Relaxed structures from a DFT study of the etch step *Al + *OH + HCl(g) + H2O(g) → *Al-Cl + H2O(g) + H2O(g) (HCl turning OH into H2O, with H2O as the proton's relay) on amorphous Al2O3 with 7.2 OH per nm²

They can include metastable forms and reference structures, such as a clean host or a free molecule. Learned potentials proposed many of the starting structures, and made any amorphous part.

A slab (Al36ClH17O62), relaxed in r2SCAN+rVV10 with the first 52 atoms held:
116
Lattice="10.3634 0 0 -0.0736 10.699 0 0 0 27.5" pbc="T T F"
H 0.559 4.656 6
H 9.607 0.713 6.199
H 5.632 10.403 6.731
O 0.467 5.129 6.829
O 9.748 10.666 6.761
H 9.216 6.821 7.071
O 5.081 10.394 7.52
H 5.85 3.325 7.611
H 1.074 0.032 7.696
O 8.667 6.339 7.703
O 9.895 2.857 7.856
O 7.309 9.059 7.923
O 7.394 1.112 8.008
O 5.21 2.731 8.013
O 2.407 3.369 8.13
Al 9.449 4.684 8.081
Al 1.776 5.05 8.104
O 2.843 6.349 8.106
Al 8.641 10.293 8.097
O 1.708 0.529 8.281
Al 1.059 2.227 8.485
Al 5.694 1.061 8.626
O 7.882 4.029 8.639
O 9.609 8.793 8.656
Al 8.473 2.212 8.85
Al 5.698 9.097 8.78
Al 8.071 7.672 8.858
O 3.776 9.044 9.201
Al 3.864 3.176 9.336
O 0.419 4.942 9.326
O 9.387 0.712 9.424
Al 3.141 7.388 9.432
O 4.031 1.361 9.509
O 6.329 7.542 9.528
Al 2.936 10.63 9.5
O 5.972 10.427 9.972
Al 6.879 4.149 10.114
O 0.801 2.328 10.245
O 5.134 4.168 10.174
Al 10.305 8.272 10.16
O 1.593 7.613 10.329
O 9.011 7.104 10.36
O 7.605 2.534 10.503
O 2.728 4.054 10.619
Al 0.226 0.58 10.739
O 4.096 6.629 10.674
Al 0.954 4.024 10.781
O 1.936 10.629 10.955
O 7.274 5.504 11.122
Al 5.875 6.843 11.183
O 9.971 9.604 11.252
Al 4.009 4.947 11.604
Al 5.877 10.115 11.64
Al 8.897 5.943 11.71
O 10.061 4.546 11.962
Al 8.004 1.813 12.091
Al 1.982 7.26 12.082
O 9.737 1.334 12.201
O 6.367 8.449 12.196
O 4.378 10.533 12.499
O 6.874 0.549 12.575
O 2.476 5.644 12.572
O 5.23 5.973 12.622
O 0.255 7.397 12.642
Al 2.546 10.388 12.683
O 4.498 3.576 12.781
Al 10.098 9.102 12.891
O 2.726 8.527 13.064
O 7.616 3.102 13.201
O 2.294 1.422 13.32
O 8.611 5.915 13.521
O 0.872 10.219 13.523
Al 0.386 1.196 13.695
Al 3.482 2.578 13.827
Al 5.998 3.333 13.796
Al 9.686 4.378 13.818
Al 7.062 8.513 13.882
O 8.813 8.597 13.943
Al 5.348 0.233 14.036
Al 2.268 5.35 14.312
Al 5.126 6.149 14.327
O 0.286 2.903 14.362
O 5.054 1.906 14.493
Al 9.949 7.051 14.488
O 0.555 5.529 14.552
H 1.263 3.244 14.66
O 2.582 3.717 14.794
O 6.482 7.15 14.807
O 6.618 10.001 14.794
O 9.373 0.894 14.888
O 6.04 4.72 14.92
O 3.479 6.567 14.889
Al 2.827 8.331 14.942
O 3.898 9.965 14.909
Al 7.636 5.628 15.107
O 0.957 8.087 15.173
O 8.664 4.133 15.352
Al 8.033 10.641 15.695
Al 9.151 2.485 15.782
H 0.687 8.77 15.82
O 8.837 6.736 15.949
H 3.975 10.017 15.878
O 7.654 1.558 16.428
H 8.55 7.585 16.359
O 3.043 8.615 16.715
O 8.463 9.371 16.78
O 10.201 2.418 17.219
O 0.816 10.055 17.168
H 0.896 0.318 17.256
H 7.374 1.699 17.346
H 3.024 7.859 17.303
H 9.279 9.497 17.282
H 1.734 9.713 17.258
H 0.415 3.17 17.379
H 9.329 2.328 18.41
Cl 8.348 2.248 19.389

A slab (Al36ClH17O62), relaxed in r2SCAN+rVV10 with the first 52 atoms held:
116
Lattice="10.3634 0 0 -0.0736 10.699 0 0 0 27.5" pbc="T T F"
H 0.559 4.656 6
H 9.607 0.713 6.199
H 5.632 10.403 6.731
O 0.467 5.129 6.829
O 9.748 10.666 6.761
H 9.216 6.821 7.071
O 5.081 10.394 7.52
H 5.85 3.325 7.611
H 1.074 0.032 7.696
O 8.667 6.339 7.703
O 9.895 2.857 7.856
O 7.309 9.059 7.923
O 7.394 1.112 8.008
O 5.21 2.731 8.013
O 2.407 3.369 8.13
Al 9.449 4.684 8.081
Al 1.776 5.05 8.104
O 2.843 6.349 8.106
Al 8.641 10.293 8.097
O 1.708 0.529 8.281
Al 1.059 2.227 8.485
Al 5.694 1.061 8.626
O 7.882 4.029 8.639
O 9.609 8.793 8.656
Al 8.473 2.212 8.85
Al 5.698 9.097 8.78
Al 8.071 7.672 8.858
O 3.776 9.044 9.201
Al 3.864 3.176 9.336
O 0.419 4.942 9.326
O 9.387 0.712 9.424
Al 3.141 7.388 9.432
O 4.031 1.361 9.509
O 6.329 7.542 9.528
Al 2.936 10.63 9.5
O 5.972 10.427 9.972
Al 6.879 4.149 10.114
O 0.801 2.328 10.245
O 5.134 4.168 10.174
Al 10.305 8.272 10.16
O 1.593 7.613 10.329
O 9.011 7.104 10.36
O 7.605 2.534 10.503
O 2.728 4.054 10.619
Al 0.226 0.58 10.739
O 4.096 6.629 10.674
Al 0.954 4.024 10.781
O 1.936 10.629 10.955
O 7.274 5.504 11.122
Al 5.875 6.843 11.183
O 9.971 9.604 11.252
Al 4.009 4.947 11.604
Al 5.874 10.116 11.641
Al 8.894 5.933 11.71
O 10.071 4.555 11.962
Al 8.002 1.805 12.089
Al 1.991 7.276 12.08
O 9.727 1.315 12.197
O 6.362 8.447 12.19
O 4.376 10.546 12.501
O 6.876 0.542 12.575
O 2.477 5.649 12.568
O 5.233 5.974 12.618
O 0.281 7.431 12.67
Al 2.546 10.393 12.685
O 4.492 3.604 12.811
Al 10.097 9.134 12.9
O 2.749 8.527 13.068
O 7.608 3.074 13.218
O 2.284 1.448 13.295
O 8.628 5.93 13.517
O 0.893 10.234 13.517
Al 0.377 1.217 13.701
Al 3.502 2.546 13.788
Al 6.007 3.332 13.828
Al 9.716 4.373 13.837
Al 7.069 8.512 13.868
O 8.817 8.611 13.948
Al 5.347 0.226 14.049
Al 2.264 5.404 14.301
Al 5.145 6.152 14.321
O 0.177 2.874 14.375
O 5.042 1.905 14.491
Al 9.951 7.058 14.469
O 0.566 5.53 14.558
O 2.581 3.716 14.802
O 6.496 7.152 14.801
O 6.608 9.982 14.783
O 9.42 0.803 14.925
H 1.638 3.347 14.873
O 6.039 4.727 14.928
O 3.502 6.555 14.884
Al 2.849 8.346 14.942
O 3.868 10.005 14.909
Al 7.647 5.645 15.122
O 0.989 8.059 15.179
O 8.648 4.173 15.356
Al 9.123 2.485 15.628
Al 8.013 10.636 15.7
O 8.859 6.77 15.944
H 3.892 10.065 15.882
H 0.846 8.342 16.091
O 7.592 1.595 16.271
H 8.582 7.613 16.371
O 3.025 8.608 16.693
O 8.434 9.39 16.822
H 7.298 1.888 17.166
O 10.036 2.573 17.243
H 3.116 7.875 17.3
H 10.246 1.704 17.658
H 8.834 9.687 17.65
H 9.342 2.915 17.923
O 9.687 0.411 18.815
Cl 7.776 2.783 19.022
H 8.977 1.031 19.119
H 10.207 0.205 19.597

A slab (Al36ClH17O62), relaxed in r2SCAN+rVV10 with the first 52 atoms held:
116
Lattice="10.3634 0 0 -0.0736 10.699 0 0 0 27.5" pbc="T T F"
H 0.559 4.656 6
H 9.607 0.713 6.199
H 5.632 10.403 6.731
O 0.467 5.129 6.829
O 9.748 10.666 6.761
H 9.216 6.821 7.071
O 5.081 10.394 7.52
H 5.85 3.325 7.611
H 1.074 0.032 7.696
O 8.667 6.339 7.703
O 9.895 2.857 7.856
O 7.309 9.059 7.923
O 7.394 1.112 8.008
O 5.21 2.731 8.013
O 2.407 3.369 8.13
Al 9.449 4.684 8.081
Al 1.776 5.05 8.104
O 2.843 6.349 8.106
Al 8.641 10.293 8.097
O 1.708 0.529 8.281
Al 1.059 2.227 8.485
Al 5.694 1.061 8.626
O 7.882 4.029 8.639
O 9.609 8.793 8.656
Al 8.473 2.212 8.85
Al 5.698 9.097 8.78
Al 8.071 7.672 8.858
O 3.776 9.044 9.201
Al 3.864 3.176 9.336
O 0.419 4.942 9.326
O 9.387 0.712 9.424
Al 3.141 7.388 9.432
O 4.031 1.361 9.509
O 6.329 7.542 9.528
Al 2.936 10.63 9.5
O 5.972 10.427 9.972
Al 6.879 4.149 10.114
O 0.801 2.328 10.245
O 5.134 4.168 10.174
Al 10.305 8.272 10.16
O 1.593 7.613 10.329
O 9.011 7.104 10.36
O 7.605 2.534 10.503
O 2.728 4.054 10.619
Al 0.226 0.58 10.739
O 4.096 6.629 10.674
Al 0.954 4.024 10.781
O 1.936 10.629 10.955
O 7.274 5.504 11.122
Al 5.875 6.843 11.183
O 9.971 9.604 11.252
Al 4.009 4.947 11.604
Al 5.908 10.116 11.646
Al 8.886 5.945 11.708
O 10.037 4.537 11.941
Al 8.034 1.815 12.079
Al 1.989 7.263 12.081
O 9.756 1.32 12.21
O 6.385 8.441 12.208
O 4.401 10.538 12.497
O 6.901 0.566 12.57
O 2.466 5.638 12.562
O 5.233 5.97 12.619
O 0.276 7.441 12.667
Al 2.571 10.377 12.68
O 4.52 3.559 12.768
Al 10.095 9.128 12.902
O 2.762 8.519 13.051
O 7.703 3.095 13.237
O 2.316 1.429 13.322
O 8.62 5.982 13.495
O 0.907 10.215 13.513
Al 0.44 1.196 13.677
Al 3.507 2.584 13.834
Al 6.038 3.347 13.765
Al 9.566 4.41 13.8
Al 7.067 8.453 13.902
Al 5.346 0.222 14.047
O 8.815 8.695 14.005
O 0.231 2.909 14.34
Al 2.247 5.346 14.303
Al 5.155 6.12 14.329
Al 9.941 7.013 14.441
O 5.095 1.911 14.503
O 0.529 5.481 14.527
H 1.209 3.274 14.608
O 2.551 3.698 14.788
O 6.622 9.985 14.781
O 9.485 0.856 14.935
O 6.024 4.681 14.905
O 3.495 6.53 14.866
O 6.469 7.142 14.882
Al 2.857 8.302 14.917
O 3.882 9.989 14.898
O 1.005 8.019 15.157
O 8.639 4.151 15.405
Al 7.529 5.616 15.557
Al 8.106 10.563 15.601
Al 9.138 2.487 15.669
O 8.932 6.78 15.949
H 3.898 9.999 15.875
H 0.878 8.237 16.09
O 7.71 1.523 16.367
H 8.687 7.618 16.395
H 6.861 1.877 16.64
O 3.04 8.572 16.68
O 8.565 9.398 16.801
H 0.809 2.855 16.938
O 10.258 2.632 17.153
H 3.306 7.834 17.227
Cl 6.829 5.502 17.707
H 8.347 9.528 17.724
H 9.931 3.351 17.838
H 8.672 4.852 18.349
O 9.459 4.387 18.736
H 9.159 4.071 19.593

A slab (Al36ClH13O60), relaxed in r2SCAN+rVV10 with the first 52 atoms held:
110
Lattice="10.3634 0 0 -0.0736 10.699 0 0 0 27.5" pbc="T T F"
H 0.559 4.656 6
H 9.607 0.713 6.199
H 5.632 10.403 6.731
O 0.467 5.129 6.829
O 9.748 10.666 6.761
H 9.216 6.821 7.071
O 5.081 10.394 7.52
H 5.85 3.325 7.611
H 1.074 0.032 7.696
O 8.667 6.339 7.703
O 9.895 2.857 7.856
O 7.309 9.059 7.923
O 7.394 1.112 8.008
O 5.21 2.731 8.013
O 2.407 3.369 8.13
Al 9.449 4.684 8.081
Al 1.776 5.05 8.104
O 2.843 6.349 8.106
Al 8.641 10.293 8.097
O 1.708 0.529 8.281
Al 1.059 2.227 8.485
Al 5.694 1.061 8.626
O 7.882 4.029 8.639
O 9.609 8.793 8.656
Al 8.473 2.212 8.85
Al 5.698 9.097 8.78
Al 8.071 7.672 8.858
O 3.776 9.044 9.201
Al 3.864 3.176 9.336
O 0.419 4.942 9.326
O 9.387 0.712 9.424
Al 3.141 7.388 9.432
O 4.031 1.361 9.509
O 6.329 7.542 9.528
Al 2.936 10.63 9.5
O 5.972 10.427 9.972
Al 6.879 4.149 10.114
O 0.801 2.328 10.245
O 5.134 4.168 10.174
Al 10.305 8.272 10.16
O 1.593 7.613 10.329
O 9.011 7.104 10.36
O 7.605 2.534 10.503
O 2.728 4.054 10.619
Al 0.226 0.58 10.739
O 4.096 6.629 10.674
Al 0.954 4.024 10.781
O 1.936 10.629 10.955
O 7.274 5.504 11.122
Al 5.875 6.843 11.183
O 9.971 9.604 11.252
Al 4.009 4.947 11.604
Al 5.891 10.118 11.642
Al 8.89 5.933 11.697
O 10.058 4.549 11.951
Al 8.009 1.815 12.088
Al 1.986 7.27 12.086
O 9.741 1.33 12.21
O 6.381 8.449 12.199
O 4.389 10.53 12.494
O 6.898 0.538 12.582
O 2.476 5.651 12.566
O 5.235 5.975 12.622
O 0.266 7.429 12.667
Al 2.551 10.394 12.692
O 4.503 3.572 12.768
Al 10.092 9.128 12.902
O 2.729 8.534 13.069
O 7.606 3.12 13.164
O 2.303 1.428 13.313
O 8.619 5.937 13.501
O 0.874 10.229 13.539
Al 0.399 1.212 13.707
Al 3.486 2.587 13.827
Al 5.999 3.332 13.781
Al 9.697 4.373 13.802
Al 7.071 8.513 13.882
Al 5.331 0.233 14.042
O 8.823 8.627 13.991
O 0.312 2.919 14.338
Al 2.277 5.356 14.31
Al 5.129 6.149 14.326
O 5.06 1.91 14.488
O 0.56 5.522 14.529
Al 9.962 7.041 14.466
H 1.264 3.253 14.66
O 2.618 3.736 14.796
O 6.497 7.146 14.805
O 6.616 10.002 14.803
O 9.391 0.936 14.92
O 6.038 4.716 14.912
O 3.491 6.572 14.877
Al 2.842 8.337 14.944
O 3.872 10.002 14.897
Al 7.637 5.611 15.068
O 0.975 8.048 15.195
O 8.659 4.136 15.304
Al 8.078 0.038 15.653
Al 9.187 2.537 15.853
O 8.864 6.677 15.936
H 3.863 10.09 15.868
H 0.79 8.453 16.052
O 7.572 1.645 16.32
H 8.574 7.462 16.428
O 3.044 8.638 16.683
H 7.067 1.823 17.114
O 10.122 2.509 17.282
H 2.905 7.951 17.332
Cl 8.581 9.47 17.287
H 0.253 3.271 17.578

A slab (Al36ClH13O60), relaxed in r2SCAN+rVV10 with the first 52 atoms held:
110
Lattice="10.3634 0 0 -0.0736 10.699 0 0 0 27.5" pbc="T T F"
H 0.56 4.66 6
H 9.61 0.71 6.2
H 5.63 10.4 6.73
O 0.47 5.13 6.83
O 9.75 10.67 6.76
H 9.22 6.82 7.07
O 5.08 10.39 7.52
H 5.85 3.33 7.61
H 1.07 0.03 7.7
O 8.67 6.34 7.7
O 9.89 2.86 7.86
O 7.31 9.06 7.92
O 7.39 1.11 8.01
O 5.21 2.73 8.01
O 2.41 3.37 8.13
Al 9.45 4.68 8.08
Al 1.78 5.05 8.1
O 2.84 6.35 8.11
Al 8.64 10.29 8.1
O 1.71 0.53 8.28
Al 1.06 2.23 8.48
Al 5.69 1.06 8.63
O 7.88 4.03 8.64
O 9.61 8.79 8.66
Al 8.47 2.21 8.85
Al 5.7 9.1 8.78
Al 8.07 7.67 8.86
O 3.78 9.04 9.2
Al 3.86 3.18 9.34
O 0.42 4.94 9.33
O 9.39 0.71 9.42
Al 3.14 7.39 9.43
O 4.03 1.36 9.51
O 6.33 7.54 9.53
Al 2.94 10.63 9.5
O 5.97 10.43 9.97
Al 6.88 4.15 10.11
O 0.8 2.33 10.24
O 5.13 4.17 10.17
Al -0.053 8.27 10.16
O 1.59 7.61 10.33
O 9.01 7.1 10.36
O 7.6 2.53 10.5
O 2.73 4.05 10.62
Al 0.23 0.58 10.74
O 4.1 6.63 10.67
Al 0.95 4.02 10.78
O 1.94 10.63 10.96
O 7.27 5.5 11.12
Al 5.88 6.84 11.18
O 9.97 9.6 11.25
Al 4.01 4.95 11.6
Al 5.888 10.117 11.64
Al 8.887 5.926 11.699
O 10.055 4.545 11.952
Al 8.014 1.817 12.088
Al 1.992 7.267 12.082
O 9.744 1.326 12.209
O 6.38 8.449 12.191
O 4.391 10.527 12.507
O 6.885 0.552 12.576
O 2.481 5.652 12.569
O 5.236 5.974 12.619
O 0.279 7.432 12.673
Al 2.552 10.402 12.688
O 4.518 3.569 12.767
Al 10.094 9.129 12.895
O 2.735 8.54 13.058
O 7.628 3.121 13.177
O 2.314 1.425 13.329
O 8.619 5.929 13.508
O 0.879 10.227 13.535
Al 0.395 1.208 13.716
Al 3.495 2.592 13.831
Al 6.012 3.335 13.785
Al 9.683 4.365 13.812
Al 7.073 8.509 13.874
Al 5.363 0.235 14.035
O 8.823 8.62 13.962
O 0.313 2.919 14.332
Al 2.275 5.362 14.318
Al 5.139 6.146 14.325
O 5.069 1.906 14.495
O 0.555 5.517 14.533
Al 9.968 7.044 14.458
H 1.253 3.253 14.655
O 2.634 3.746 14.796
O 6.5 7.147 14.803
O 6.627 9.994 14.788
O 9.391 0.931 14.92
O 6.052 4.719 14.915
O 3.501 6.592 14.862
Al 2.849 8.331 14.911
O 3.892 9.945 14.925
Al 7.65 5.631 15.097
O 1.01 8.044 15.192
O 8.661 4.136 15.338
Al 8.049 10.655 15.669
Al 9.168 2.514 15.872
O 8.867 6.745 15.936
H 3.885 10.111 15.884
H 0.887 8.218 16.137
H 8.583 7.588 16.348
O 7.609 1.561 16.376
O 8.491 9.409 16.788
H 7.046 1.752 17.127
Cl 3.009 8.529 17.189
O 10.136 2.459 17.28
H 0.295 3.203 17.576
H 9.002 9.636 17.566

A slab (Al36ClH13O60), relaxed in r2SCAN+rVV10 with the first 52 atoms held:
110
Lattice="10.3634 0 0 -0.0736 10.699 0 0 0 27.5" pbc="T T F"
H 0.559 4.656 6
H 9.607 0.713 6.199
H 5.632 10.403 6.731
O 0.467 5.129 6.829
O 9.748 10.666 6.761
H 9.216 6.821 7.071
O 5.081 10.394 7.52
H 5.85 3.325 7.611
H 1.074 0.032 7.696
O 8.667 6.339 7.703
O 9.895 2.857 7.856
O 7.309 9.059 7.923
O 7.394 1.112 8.008
O 5.21 2.731 8.013
O 2.407 3.369 8.13
Al 9.449 4.684 8.081
Al 1.776 5.05 8.104
O 2.843 6.349 8.106
Al 8.641 10.293 8.097
O 1.708 0.529 8.281
Al 1.059 2.227 8.485
Al 5.694 1.061 8.626
O 7.882 4.029 8.639
O 9.609 8.793 8.656
Al 8.473 2.212 8.85
Al 5.698 9.097 8.78
Al 8.071 7.672 8.858
O 3.776 9.044 9.201
Al 3.864 3.176 9.336
O 0.419 4.942 9.326
O 9.387 0.712 9.424
Al 3.141 7.388 9.432
O 4.031 1.361 9.509
O 6.329 7.542 9.528
Al 2.936 10.63 9.5
O 5.972 10.427 9.972
Al 6.879 4.149 10.114
O 0.801 2.328 10.245
O 5.134 4.168 10.174
Al 10.305 8.272 10.16
O 1.593 7.613 10.329
O 9.011 7.104 10.36
O 7.605 2.534 10.503
O 2.728 4.054 10.619
Al 0.226 0.58 10.739
O 4.096 6.629 10.674
Al 0.954 4.024 10.781
O 1.936 10.629 10.955
O 7.274 5.504 11.122
Al 5.875 6.843 11.183
O 9.971 9.604 11.252
Al 4.009 4.947 11.604
Al 5.887 10.122 11.642
Al 8.892 5.934 11.702
O 10.055 4.545 11.955
Al 8.015 1.816 12.088
Al 1.985 7.266 12.084
O 9.746 1.333 12.21
O 6.37 8.448 12.192
O 4.388 10.534 12.501
O 6.894 0.549 12.575
O 2.475 5.649 12.568
O 5.235 5.97 12.62
O 0.262 7.421 12.662
Al 2.552 10.391 12.688
O 4.51 3.57 12.772
Al 10.091 9.123 12.898
O 2.733 8.53 13.064
O 7.63 3.117 13.185
O 2.303 1.427 13.314
O 8.609 5.925 13.511
O 0.878 10.223 13.531
Al 0.404 1.205 13.705
Al 3.488 2.584 13.826
Al 6.009 3.332 13.784
Al 9.679 4.365 13.81
Al 7.059 8.506 13.873
Al 5.336 0.23 14.048
O 8.81 8.621 13.962
Al 2.262 5.354 14.313
Al 5.127 6.14 14.325
O 0.292 2.909 14.368
O 5.065 1.91 14.496
O 0.545 5.515 14.528
Al 9.954 7.04 14.463
H 1.263 3.254 14.678
O 2.594 3.726 14.781
O 6.486 7.145 14.805
O 6.614 9.992 14.788
O 9.399 0.91 14.913
O 6.045 4.714 14.918
O 3.489 6.562 14.878
Al 2.842 8.331 14.936
O 3.873 9.993 14.906
Al 7.639 5.628 15.096
O 0.977 8.044 15.174
O 8.654 4.135 15.343
Al 8.042 10.649 15.654
Al 9.179 2.509 15.815
O 8.849 6.739 15.94
H 3.87 10.069 15.877
H 0.829 8.367 16.072
O 7.618 1.575 16.342
H 8.567 7.58 16.355
O 3.006 8.616 16.688
O 8.491 9.42 16.791
H 6.994 1.81 17.028
H 3.008 7.883 17.302
Cl 0.028 2.49 17.575
H 8.947 9.669 17.596
